Relaxed structures: C2/c CaGa4O7(100) on P42/mnm SnO2(101)

1 cell of CaGa4O7(100) on 2 of SnO2(101), with [001] along [10-1]; the film is strained by +4.2% and +2.0% in the plane and −2.7% along its normal. The learned potential PET-MAD placed the film on the substrate, for up to three pairs of terminations. DFT then relaxed up to 6 Å on each side of the interface, with the rest of the substrate held and the rest of the film rigid, and the same atoms of each slab alone.

The interface (6 Ca, 24 Ga, 98 O and 28 Sn atoms), relaxed in r2SCAN+rVV10:
156
Lattice="0 5.7317 0 -9.5039 0 0 0 0 50.4" pbc="T T F"
O -8.627 0.989 7.509
O -3.876 0.989 7.509
O -8.009 3.851 7.508
O -3.257 3.851 7.508
Sn -7.309 2.227 8.382
Sn -2.557 2.227 8.382
Sn -9.322 5.092 8.382
Sn -4.57 5.092 8.382
O -6.218 0.513 9.08
O -1.466 0.513 9.08
O -5.663 3.379 9.082
O -0.911 3.379 9.082
O -8.049 2.027 10.263
O -3.297 2.027 10.263
O -8.584 4.892 10.264
O -3.832 4.892 10.264
Sn -7.097 0.357 10.989
Sn -2.345 0.357 10.989
Sn -4.784 3.222 10.989
Sn -0.032 3.222 10.989
O -5.679 1.568 11.81
O -0.927 1.568 11.81
O -6.204 4.433 11.808
O -1.452 4.433 11.808
O -8.052 0.232 12.837
O -3.3 0.232 12.837
O -8.58 3.098 12.837
O -3.828 3.098 12.837
Sn -4.752 1.436 13.649
Sn 0 1.436 13.649
Sn -7.128 4.302 13.649
Sn -2.376 4.302 13.649
O -6.204 2.64 14.461
O -1.452 2.64 14.461
O -5.676 5.506 14.461
O -0.923 5.506 14.461
O -8.58 1.306 15.494
O -3.828 1.306 15.494
O -8.052 4.172 15.494
O -3.3 4.172 15.494
Sn -7.128 2.51 16.306
Sn -2.376 2.51 16.306
Sn -4.752 5.376 16.306
Sn 0 5.376 16.306
O -6.204 0.848 17.119
O -1.452 0.848 17.119
O -5.676 3.714 17.119
O -0.923 3.714 17.119
O -8.052 2.38 18.151
O -3.3 2.38 18.151
O -8.58 5.246 18.151
O -3.828 5.246 18.151
Sn -7.128 0.718 18.963
Sn -2.376 0.718 18.963
Sn -4.752 3.584 18.963
Sn 0 3.584 18.963
O -5.676 1.922 19.775
O -0.923 1.922 19.775
O -6.204 4.788 19.775
O -1.452 4.788 19.775
O -8.056 0.586 20.792
O -3.309 0.563 20.808
O -3.819 3.43 20.808
O -8.576 3.453 20.792
Sn -0.015 1.801 21.584
Sn -2.39 4.643 21.65
Sn -7.112 4.667 21.584
Sn -4.737 1.777 21.65
O -0.951 0.165 22.416
O -6.177 3.03 22.416
O -5.685 0.131 22.465
O -1.443 2.997 22.463
O -8.565 1.685 23.386
O -8.067 4.55 23.387
O -3.761 1.571 23.488
O -3.367 4.436 23.488
Sn -9.45 0.043 24.207
Sn -7.182 2.908 24.207
Sn -2.342 2.772 24.332
Sn -4.785 5.638 24.334
O -6.007 1.418 25.004
O -1.121 4.284 25.002
O -1.38 1.184 25.205
O -5.747 4.049 25.205
O -8.412 0.169 25.938
O -8.224 3.034 25.936
O -3.903 0.116 26.234
Ga -4.994 2.539 26.166
O -3.225 2.98 26.232
Ga -2.134 5.405 26.163
Ga -7.805 1.582 27.08
Ga -8.83 4.447 27.079
O -6.027 1.984 27.589
O -1.104 4.849 27.588
O -8.737 2.833 28.337
Ca -1.843 2.811 28.277
O -7.896 5.694 28.336
Ca -5.292 5.677 28.28
O -3.905 1.448 29.484
O -3.229 4.313 29.475
Ga -8.94 0.411 29.808
O -1.131 1.073 29.796
Ga -7.694 3.28 29.811
O -5.998 3.94 29.806
Ga -2.687 0.209 30.176
Ga -4.441 3.077 30.186
O -7.756 1.611 30.661
O -8.877 4.479 30.67
O -3.026 0.037 32.024
O -4.096 2.914 32.035
Ga -7.511 1.508 32.505
Ga -9.116 4.384 32.518
Ga -4.186 1.231 32.903
Ga -2.93 4.105 32.913
O -5.932 0.705 33.024
O -1.185 3.575 33.043
O -8.916 0.413 33.056
O -7.727 3.263 33.055
O -3.238 1.671 34.421
Ca -0.834 1.694 34.424
Ca -6.294 4.555 34.412
O -3.894 4.575 34.415
O -7.717 0.102 35.78
O -5.947 2.672 35.79
O -8.909 2.982 35.785
O -1.198 5.54 35.806
Ga -4.199 2.146 35.922
Ga -2.944 5.021 35.931
Ga -7.517 1.863 36.32
Ga -9.123 4.74 36.33
O -4.102 0.482 36.814
O -3.037 3.339 36.801
O -7.778 1.753 38.18
O -8.848 4.63 38.191
Ga -4.34 0.402 38.683
Ga -2.78 3.262 38.671
Ga -7.686 0.061 39.099
Ga -8.932 2.925 39.09
O -1.213 2.474 39.216
O -5.902 5.343 39.234
O -4.155 2.151 39.297
O -2.959 5.014 39.284
O -8.608 0.767 40.494
O -8.006 3.627 40.484
Ca -1.337 0.596 40.598
Ca -5.773 3.475 40.626
O -1.106 4.418 41.943
O -5.988 1.556 41.952
O -2.955 1.813 42.04
O -4.136 4.68 42.05
Ga -4.438 0.737 42.104
Ga -2.656 3.601 42.103
Ga -7.8 0.92 42.209
Ga -8.799 3.784 42.205
O -8.944 2.132 42.892
O -7.633 4.99 42.867

The strained slab of C2/c CaGa4O7(100) alone (6 Ca, 24 Ga and 42 O atoms), relaxed in r2SCAN+rVV10:
72
Lattice="0 5.7317 0 -9.5039 0 0 0 0 30.24" pbc="T T F"
O -7.992 3.745 6.589
O -9.104 0.921 6.876
Ga -7.845 2.164 7.39
O -3.17 2.723 7.522
Ga -8.922 4.956 7.514
Ga -4.461 1.565 7.568
O -6.185 1.579 7.836
O -4.133 5.557 7.765
O -1.105 4.353 8.041
Ca -1.117 1.973 8.206
Ga -2.875 4.391 8.262
O -8.607 2.272 9.149
O -8.05 5.14 9.198
Ca -5.904 0.001 9.515
O -3.283 4.31 10.166
O -1.239 0.878 10.269
O -4.168 1.35 10.328
Ga -7.869 3.328 10.445
Ga -8.958 0.434 10.475
O -6.067 3.757 10.564
Ga -2.79 0.241 10.925
Ga -4.461 3.044 10.952
O -7.735 1.542 11.402
O -8.977 4.472 11.442
O -3.026 0.037 12.773
O -4.096 2.914 12.784
Ga -7.511 1.508 13.254
Ga -9.116 4.384 13.267
Ga -4.186 1.231 13.652
Ga -2.93 4.105 13.662
O -8.916 0.413 13.806
O -5.932 0.705 13.773
O -7.727 3.263 13.804
O -1.185 3.575 13.792
O -3.238 1.671 15.17
Ca -0.834 1.694 15.173
Ca -6.294 4.555 15.161
O -3.894 4.575 15.165
O -7.717 0.102 16.529
O -5.947 2.672 16.539
O -8.909 2.982 16.535
O -1.198 5.54 16.556
Ga -4.199 2.146 16.672
Ga -2.944 5.021 16.681
Ga -7.517 1.863 17.069
Ga -9.123 4.74 17.079
O -4.102 0.482 17.563
O -3.037 3.339 17.55
O -7.778 1.753 18.929
O -8.848 4.63 18.941
Ga -4.34 0.402 19.432
Ga -2.78 3.262 19.42
Ga -7.686 0.061 19.849
Ga -8.932 2.925 19.839
O -4.155 2.151 20.047
O -1.213 2.474 19.965
O -2.959 5.014 20.034
O -5.902 5.343 19.983
O -8.608 0.767 21.243
O -8.006 3.627 21.233
Ca -1.337 0.596 21.347
Ca -5.773 3.475 21.375
O -5.988 1.556 22.701
O -1.106 4.418 22.692
O -2.955 1.813 22.79
O -4.136 4.68 22.799
Ga -4.438 0.737 22.853
Ga -2.656 3.601 22.852
Ga -7.8 0.92 22.958
Ga -8.799 3.784 22.954
O -8.944 2.132 23.641
O -7.633 4.99 23.616

The interface (6 Ca, 24 Ga, 98 O and 28 Sn atoms), relaxed in r2SCAN+rVV10:
156
Lattice="0 5.7317 0 -9.5039 0 0 0 0 50.4" pbc="T T F"
O -8.627 0.989 7.347
O -3.876 0.989 7.347
O -8.009 3.851 7.346
O -3.257 3.851 7.346
Sn -7.309 2.227 8.22
Sn -2.557 2.227 8.22
Sn -9.322 5.092 8.22
Sn -4.57 5.092 8.22
O -6.218 0.513 8.918
O -1.466 0.513 8.918
O -5.663 3.379 8.92
O -0.911 3.379 8.92
O -8.049 2.027 10.101
O -3.297 2.027 10.101
O -8.584 4.892 10.102
O -3.832 4.892 10.102
Sn -7.097 0.357 10.827
Sn -2.345 0.357 10.827
Sn -4.784 3.222 10.828
Sn -0.032 3.222 10.828
O -5.679 1.568 11.648
O -0.927 1.568 11.648
O -6.204 4.433 11.646
O -1.452 4.433 11.646
O -8.052 0.232 12.675
O -3.3 0.232 12.675
O -8.58 3.098 12.675
O -3.828 3.098 12.675
Sn -4.752 1.436 13.487
Sn 0 1.436 13.487
Sn -7.128 4.302 13.487
Sn -2.376 4.302 13.487
O -6.204 2.64 14.3
O -1.452 2.64 14.3
O -5.676 5.506 14.3
O -0.923 5.506 14.3
O -8.58 1.306 15.332
O -3.828 1.306 15.332
O -8.052 4.172 15.332
O -3.3 4.172 15.332
Sn -7.128 2.51 16.144
Sn -2.376 2.51 16.144
Sn -4.752 5.376 16.144
Sn 0 5.376 16.144
O -6.204 0.848 16.956
O -1.452 0.848 16.956
O -5.676 3.714 16.956
O -0.923 3.714 16.956
O -8.052 2.38 17.989
O -3.3 2.38 17.989
O -8.58 5.246 17.989
O -3.828 5.246 17.989
Sn -7.128 0.718 18.801
Sn -2.376 0.718 18.801
Sn -4.752 3.584 18.801
Sn 0 3.584 18.801
O -5.676 1.922 19.613
O -0.923 1.922 19.613
O -6.204 4.788 19.613
O -1.452 4.788 19.613
O -3.293 0.619 20.636
O -3.844 3.479 20.639
O -8.034 0.576 20.672
O -8.57 3.439 20.654
Sn -4.779 1.829 21.443
Sn -2.379 4.694 21.431
Sn -9.467 1.763 21.474
Sn -7.149 4.63 21.488
O -5.633 0.081 22.143
O -1.423 3.006 22.136
O -0.898 0.114 22.281
O -6.255 2.99 22.318
O -3.835 1.667 23.229
O -3.265 4.467 23.273
O -8.702 1.728 23.441
O -8.029 4.565 23.46
Sn -2.257 2.752 23.923
Sn -4.772 5.659 23.968
Sn -7.124 2.867 24.244
Sn -0.114 5.722 24.228
O -6.298 1.096 24.663
O -1.652 1.167 24.897
O -1.026 4.008 24.907
O -5.472 3.981 24.983
O -4.19 0.445 25.799
O -9.166 5.613 26.289
O -7.422 2.472 26.379
Ga -5.773 1.397 26.49
Ga -4.566 4.437 26.692
Ga -0.955 4.221 26.88
Ca -2.587 1.141 27.13
Ga -8.768 1.487 27.137
O -0.812 2.422 27.227
O -2.748 4.577 27.184
O -4.641 2.654 27.403
O -5.884 5.577 27.572
O -0.506 4.361 28.779
O -8.778 1.395 29.006
Ga -4.181 2.777 29.284
Ga -5.821 5.632 29.43
O -2.513 1.946 29.504
Ga -0.723 2.627 29.518
O -4.369 4.518 29.816
Ga -8.992 5.453 29.825
O -5.481 1.639 29.943
O -7.309 4.842 30.094
Ca -3.01 0.046 31.211
O -0.61 0.066 31.215
O -9.459 2.893 31.22
Ca -7.054 2.917 31.223
O -7.418 1.032 32.606
O -4.434 1.325 32.579
O -2.663 3.894 32.589
O -5.626 4.205 32.585
Ga -9.165 0.512 32.731
Ga -0.916 3.369 32.722
Ga -5.84 0.231 33.129
Ga -4.234 3.086 33.119
O -0.819 1.705 33.613
O -9.258 4.561 33.6
O -5.564 0.121 34.991
O -4.495 2.976 34.979
Ga -1.081 1.591 35.474
Ga -8.979 4.447 35.461
Ga -4.399 1.312 35.869
Ga -5.655 4.17 35.859
O -9.195 0.47 36.011
O -2.653 0.782 35.999
O -0.881 3.352 36.012
O -7.401 3.644 35.98
Ca -7.762 1.763 37.368
O -5.362 1.782 37.371
O -4.707 4.61 37.377
Ca -2.302 4.633 37.38
O -7.421 5.504 38.447
O -0.882 0.218 38.733
O -9.259 3.016 38.733
Ga -4.478 2.181 38.937
Ga -5.732 4.987 38.851
O -2.716 2.727 38.996
Ga -8.964 4.802 39.103
Ga -1.099 1.926 39.406
O -4.799 0.539 39.786
O -5.617 3.384 39.828
O -8.882 4.894 40.931
O -2.481 5.471 41.346
O -0.721 1.943 41.366
Ga -4.225 0.302 41.541
Ga -5.769 3.158 41.749
Ga -0.763 0.06 41.812
Ga -8.966 3.341 42.031
O -4.376 1.983 42.156
O -7.386 2.595 42.267
Ca -2.725 3.476 42.393
O -4.85 4.59 42.422
O -0.654 4.346 43.052

The strained slab of C2/c CaGa4O7(100) alone (6 Ca, 24 Ga and 42 O atoms), relaxed in r2SCAN+rVV10:
72
Lattice="0 5.7317 0 -9.5039 0 0 0 0 30.72" pbc="T T F"
O -4.66 0.327 6.61
O -0.458 0.076 7.232
Ca -2.58 1.191 7.232
O -7.434 2.071 7.392
O -0.942 2.688 7.499
Ga -5.851 1.332 7.632
Ga -9.054 1.515 7.906
Ga -4.551 4.618 7.859
Ga -1.09 4.369 8.119
O -4.598 2.738 8.293
O -2.829 4.943 8.307
O -5.941 5.514 8.733
O -9.209 1.28 9.823
O -0.514 4.128 9.871
Ga -4.214 2.75 10.254
Ga -5.858 5.607 10.563
O -2.601 1.952 10.672
Ga -0.835 2.487 10.721
Ga -9.09 5.412 10.807
O -5.558 1.663 10.922
O -4.429 4.461 10.919
O -7.4 4.898 11.209
Ca -3.01 0.043 12.275
O -0.61 0.063 12.278
O -9.458 2.89 12.284
Ca -7.053 2.914 12.287
O -4.433 1.322 13.643
O -5.625 4.202 13.648
O -7.418 1.028 13.669
O -2.663 3.891 13.652
Ga -9.164 0.509 13.794
Ga -0.915 3.366 13.785
Ga -5.839 0.228 14.193
Ga -4.233 3.083 14.183
O -0.818 1.702 14.677
O -9.257 4.558 14.664
O -4.494 2.973 16.043
O -5.564 0.118 16.054
Ga -1.08 1.588 16.537
Ga -8.979 4.444 16.524
Ga -4.398 1.309 16.933
Ga -5.654 4.167 16.922
O -7.4 3.641 17.043
O -9.194 0.468 17.075
O -2.652 0.779 17.062
O -0.88 3.349 17.076
Ca -7.762 1.76 18.431
O -5.361 1.779 18.435
O -4.706 4.607 18.441
Ca -2.301 4.63 18.443
O -7.42 5.501 19.511
O -0.881 0.215 19.796
O -9.259 3.013 19.796
Ga -5.732 4.984 19.914
Ga -4.477 2.178 20.001
O -2.715 2.724 20.059
Ga -8.963 4.799 20.167
Ga -1.098 1.923 20.469
O -4.799 0.536 20.849
O -5.616 3.381 20.892
O -8.881 4.891 21.995
O -0.721 1.94 22.429
O -2.48 5.468 22.41
Ga -4.224 0.299 22.605
Ga -5.768 3.155 22.813
Ga -0.762 0.057 22.876
Ga -8.965 3.337 23.095
O -4.376 1.98 23.22
O -7.385 2.592 23.33
Ca -2.724 3.474 23.457
O -4.85 4.587 23.486
O -0.653 4.343 24.116

The interface (6 Ca, 24 Ga, 98 O and 28 Sn atoms), relaxed in r2SCAN+rVV10:
156
Lattice="0 5.7317 0 -9.5039 0 0 0 0 50.4" pbc="T T F"
O -8.627 0.989 7.394
O -3.876 0.989 7.394
O -8.009 3.851 7.393
O -3.257 3.851 7.393
Sn -7.309 2.227 8.266
Sn -2.557 2.227 8.266
Sn -9.322 5.092 8.267
Sn -4.57 5.092 8.267
O -6.218 0.513 8.964
O -1.466 0.513 8.964
O -5.663 3.379 8.967
O -0.911 3.379 8.967
O -8.049 2.027 10.147
O -3.297 2.027 10.147
O -8.584 4.892 10.148
O -3.832 4.892 10.148
Sn -7.097 0.357 10.873
Sn -2.345 0.357 10.873
Sn -4.784 3.222 10.874
Sn -0.032 3.222 10.874
O -5.679 1.568 11.694
O -0.927 1.568 11.694
O -6.204 4.433 11.692
O -1.452 4.433 11.692
O -8.052 0.232 12.721
O -3.3 0.232 12.721
O -8.58 3.098 12.721
O -3.828 3.098 12.721
Sn -4.752 1.436 13.534
Sn 0 1.436 13.534
Sn -7.128 4.302 13.534
Sn -2.376 4.302 13.534
O -6.204 2.64 14.346
O -1.452 2.64 14.346
O -5.676 5.506 14.346
O -0.923 5.506 14.346
O -8.58 1.306 15.378
O -3.828 1.306 15.378
O -8.052 4.172 15.378
O -3.3 4.172 15.378
Sn -7.128 2.51 16.191
Sn -2.376 2.51 16.191
Sn -4.752 5.376 16.191
Sn 0 5.376 16.191
O -6.204 0.848 17.003
O -1.452 0.848 17.003
O -5.676 3.714 17.003
O -0.923 3.714 17.003
O -8.052 2.38 18.036
O -3.3 2.38 18.036
O -8.58 5.246 18.036
O -3.828 5.246 18.036
Sn -7.128 0.718 18.848
Sn -2.376 0.718 18.848
Sn -4.752 3.584 18.848
Sn 0 3.584 18.848
O -5.676 1.922 19.66
O -0.923 1.922 19.66
O -6.204 4.788 19.66
O -1.452 4.788 19.66
O -8.051 0.576 20.687
O -3.296 0.605 20.697
O -8.581 3.442 20.687
O -3.832 3.471 20.697
Sn -9.48 1.774 21.496
Sn -4.746 1.815 21.506
Sn -7.152 4.64 21.496
Sn -2.382 4.681 21.506
O -5.685 0.127 22.238
O -1.442 2.994 22.238
O -0.907 0.126 22.302
O -6.221 2.992 22.302
O -3.829 1.625 23.373
O -8.611 1.687 23.387
O -3.298 4.491 23.373
O -8.022 4.552 23.387
Sn -2.248 2.772 24.066
Sn -4.88 5.637 24.066
Sn -7.093 2.841 24.182
Sn -0.034 5.707 24.182
O -1.579 1.148 24.976
O -6.092 1.218 24.987
O -5.55 4.014 24.977
O -1.035 4.083 24.986
O -8.782 0.28 26.083
O -7.849 3.147 26.083
Ca -5.646 2.442 26.847
Ca -1.482 5.308 26.845
O -3.856 0.975 27.231
Ga -8.885 2.079 27.213
O -3.273 3.842 27.229
Ga -7.747 4.945 27.216
O -1.031 1.582 27.83
O -6.096 4.448 27.834
Ga -2.686 2.254 27.95
Ga -4.441 5.119 27.958
O -7.539 1.109 28.171
O -9.094 3.974 28.173
O -3.134 2.517 29.727
O -3.992 5.381 29.737
Ga -7.526 1.043 30.052
Ga -9.106 3.908 30.054
Ga -4.223 1.299 30.625
Ga -2.9 4.157 30.627
O -5.952 1.826 30.678
O -8.891 2.165 30.657
O -1.174 4.69 30.688
O -7.741 5.032 30.654
Ca -0.829 0.843 32.096
O -3.234 0.867 32.093
Ca -6.289 3.714 32.084
O -3.889 3.695 32.088
O -7.713 2.435 33.452
O -1.194 2.729 33.479
O -8.905 5.287 33.458
O -5.942 5.598 33.462
Ga -4.195 0.391 33.595
Ga -2.94 3.248 33.604
Ga -7.513 0.674 33.992
Ga -9.119 3.529 34.002
O -4.098 2.056 34.486
O -3.033 4.931 34.473
O -7.774 0.784 35.852
O -8.843 3.639 35.864
Ga -4.359 2.169 36.347
Ga -2.754 5.045 36.334
Ga -7.678 2.448 36.742
Ga -8.934 5.322 36.732
O -1.176 0.116 36.853
O -4.16 0.408 36.885
O -5.932 2.978 36.872
O -2.97 3.29 36.884
O -8.641 1.978 38.244
Ca -1.537 1.998 38.241
O -7.986 4.883 38.25
Ca -5.581 4.859 38.252
O -2.954 0.749 39.64
O -5.976 1.032 39.581
O -1.16 3.902 39.554
Ga -7.737 1.625 39.828
Ga -8.909 4.505 39.809
O -4.243 3.647 39.965
Ga -2.643 4.717 40.133
Ga -4.434 1.74 40.166
O -8.937 0.45 40.604
O -7.733 3.318 40.578
O -4.009 1.969 42.011
O -3.011 4.905 41.99
Ga -4.509 3.797 42.078
Ga -2.588 0.908 42.456
Ga -8.934 0.552 42.595
Ga -7.623 3.434 42.553
O -7.559 1.666 42.828
O -5.995 4.281 42.783
O -8.991 4.528 42.909
O -1.044 1.401 42.988

The strained slab of C2/c CaGa4O7(100) alone (6 Ca, 24 Ga and 42 O atoms), relaxed in r2SCAN+rVV10:
72
Lattice="0 5.7317 0 -9.5039 0 0 0 0 30.24" pbc="T T F"
O -8.677 0.159 6.69
O -7.954 3.03 6.701
Ca -1.132 5.064 7.447
Ca -5.994 2.203 7.458
Ga -8.86 1.774 7.67
Ga -7.773 4.648 7.685
O -4.052 1.081 7.782
O -3.078 3.949 7.779
O -1.167 1.541 7.968
O -5.962 4.405 7.987
Ga -2.763 2.252 8.428
Ga -4.362 5.117 8.438
O -7.487 1.17 8.837
O -9.15 4.056 8.847
O -3.091 2.476 10.247
O -4.027 5.341 10.257
Ga -7.52 1.046 10.679
Ga -9.111 3.914 10.687
Ga -4.21 1.272 11.165
Ga -2.911 4.13 11.168
O -5.928 1.828 11.266
O -8.909 2.156 11.258
O -1.197 4.689 11.288
O -7.719 5.023 11.259
Ca -6.29 3.712 12.646
O -3.889 3.692 12.65
Ca -0.829 0.841 12.658
O -3.234 0.865 12.656
O -7.713 2.433 14.014
O -1.194 2.727 14.041
O -8.905 5.285 14.02
O -5.943 5.596 14.024
Ga -4.195 0.389 14.157
Ga -2.94 3.246 14.166
Ga -7.513 0.672 14.554
Ga -9.119 3.527 14.564
O -4.098 2.054 15.048
O -3.033 4.928 15.035
O -7.774 0.782 16.415
O -8.844 3.637 16.426
Ga -4.36 2.167 16.909
Ga -2.755 5.043 16.896
Ga -7.678 2.446 17.304
Ga -8.934 5.32 17.294
O -1.176 0.114 17.415
O -4.16 0.406 17.447
O -5.932 2.976 17.434
O -2.97 3.288 17.446
O -8.641 1.976 18.806
Ca -1.538 1.996 18.803
O -7.986 4.88 18.812
Ca -5.581 4.856 18.815
O -5.976 1.03 20.143
O -1.161 3.9 20.116
O -2.955 0.747 20.202
Ga -7.737 1.623 20.39
Ga -8.909 4.503 20.371
O -4.243 3.645 20.527
Ga -4.434 1.738 20.728
Ga -2.643 4.715 20.695
O -7.733 3.316 21.14
O -8.937 0.448 21.166
O -4.01 1.967 22.573
Ga -4.51 3.795 22.64
O -3.011 4.903 22.552
Ga -2.588 0.906 23.018
Ga -7.623 3.432 23.115
Ga -8.934 0.549 23.157
O -5.996 4.279 23.346
O -7.559 1.664 23.39
O -8.991 4.526 23.472
O -1.044 1.399 23.55
